Relaxed structures: AgPbSeF

Films of AgPbSeF with (100) faces were cut to different thicknesses. Each has the bulk's composition, and bare surfaces. Indices refer to the conventional cell of the ordered crystal (P4/nmm). The in-plane lattice was held at the bulk's, and all atoms relaxed.

The (100) surface of AgPbSeF (P4/nmm), 4.1 Å film, relaxed in HSE06:
8
Lattice="4.1487 0 0 0 9.5053 0 0 0 15.0436" pbc="T T F"
Ag 2.074 0.166 6.605
Se 0 1.849 6.616
F 2.074 4.765 6.562
Pb 0 6.267 6.862
Pb 2.074 3.238 8.181
Se 2.074 7.657 8.427
Ag 0 9.339 8.438
F 0 4.74 8.481

The (100) surface of AgPbSeF (P4/nmm), 4.1 Å film, relaxed in PBEsol:
8
Lattice="4.0871 0 0 0 9.3635 0 0 0 15.0436" pbc="T T F"
Se 0 1.81 6.5
F 2.044 4.726 6.538
Ag 2.044 0.19 6.669
Pb 0 6.209 6.897
Pb 2.044 3.154 8.147
Ag 0 9.173 8.374
F 0 4.638 8.505
Se 2.044 7.554 8.544

The (100) surface of AgPbSeF (P4/nmm), 4.1 Å film, relaxed in r2SCAN:
8
Lattice="4.1293 0 0 0 9.523 0 0 0 15.0436" pbc="T T F"
Se 0 1.886 6.606
F 2.065 4.769 6.577
Ag 2.065 0.204 6.659
Pb 0 6.267 6.828
Pb 2.065 3.256 8.216
Se 2.065 7.637 8.438
Ag 0 9.319 8.385
F 0 4.754 8.466

The (100) surface of AgPbSeF (P4/nmm), 6.1 Å film, relaxed in HSE06:
12
Lattice="4.1487 0 0 0 9.5053 0 0 0 17.0872" pbc="T T F"
Se 0 1.755 6.406
F 2.074 4.978 6.466
Ag 2.074 0.203 6.612
Pb 0 6.098 6.669
Ag 0 0.085 8.544
Pb 2.074 2.854 8.544
F 0 4.814 8.544
Se 2.074 7.586 8.544
Pb 0 6.098 10.418
Ag 2.074 0.203 10.475
F 2.074 4.978 10.621
Se 0 1.755 10.681

The (100) surface of AgPbSeF (P4/nmm), 6.1 Å film, relaxed in PBEsol:
12
Lattice="4.0871 0 0 0 9.3635 0 0 0 17.0872" pbc="T T F"
Se 0 1.696 6.347
F 2.044 4.867 6.508
Ag 2.044 0.17 6.702
Pb 0 6.052 6.694
Ag 0 0.207 8.544
Pb 2.044 2.843 8.544
F 0 4.69 8.544
Se 2.044 7.475 8.544
Ag 2.044 0.17 10.385
Pb 0 6.052 10.393
F 2.044 4.867 10.579
Se 0 1.696 10.74

The (100) surface of AgPbSeF (P4/nmm), 6.1 Å film, relaxed in r2SCAN:
12
Lattice="4.1293 0 0 0 9.523 0 0 0 17.0872" pbc="T T F"
Se 0 1.771 6.377
F 2.065 4.931 6.563
Ag 2.065 0.216 6.68
Pb 0 6.101 6.677
Ag 0 0.139 8.544
Pb 2.065 2.927 8.544
F 0 4.799 8.544
Se 2.065 7.579 8.544
Ag 2.065 0.216 10.407
Pb 0 6.101 10.41
F 2.065 4.931 10.524
Se 0 1.771 10.71

The (100) surface of AgPbSeF (P4/nmm), 8.2 Å film, relaxed in HSE06:
16
Lattice="4.1487 0 0 0 9.5053 0 0 0 19.1308" pbc="T T F"
Se 0 2.011 6.341
F 2.074 5.041 6.427
Ag 2.074 0.388 6.578
Pb 0 6.434 6.667
Pb 2.074 3.372 8.033
Se 2.074 7.838 8.233
F 0 4.969 8.343
Ag 0 0.385 8.562
Ag 2.074 9.12 10.569
F 2.074 4.536 10.788
Se 0 1.667 10.897
Pb 0 6.133 11.098
Pb 2.074 3.072 12.463
Ag 0 9.117 12.553
F 0 4.464 12.704
Se 2.074 7.494 12.79

The (100) surface of AgPbSeF (P4/nmm), 8.2 Å film, relaxed in PBEsol:
16
Lattice="4.0871 0 0 0 9.3635 0 0 0 19.1308" pbc="T T F"
Se 0 1.827 6.379
F 2.044 4.865 6.477
Pb 0 6.227 6.712
Ag 2.044 0.257 6.756
Pb 2.044 3.184 8.157
F 0 4.77 8.418
Se 2.044 7.563 8.377
Ag 0 0.246 8.617
Ag 2.044 9.117 10.514
F 2.044 4.593 10.713
Se 0 1.8 10.754
Pb 0 6.18 10.974
Pb 2.044 3.136 12.418
Ag 0 9.106 12.375
F 0 4.498 12.654
Se 2.044 7.536 12.752

The (100) surface of AgPbSeF (P4/nmm), 8.2 Å film, relaxed in r2SCAN:
16
Lattice="4.1293 0 0 0 9.523 0 0 0 19.1308" pbc="T T F"
Se 0 1.976 6.378
F 2.065 4.988 6.482
Ag 2.065 0.349 6.705
Pb 0 6.363 6.666
Pb 2.065 3.332 8.122
Se 2.065 7.758 8.269
F 0 4.925 8.378
Ag 0 0.342 8.61
Ag 2.065 9.181 10.52
F 2.065 4.598 10.752
Se 0 1.765 10.861
Pb 0 6.191 11.008
Ag 0 9.174 12.426
Pb 2.065 3.16 12.465
F 0 4.535 12.648
Se 2.065 7.547 12.753
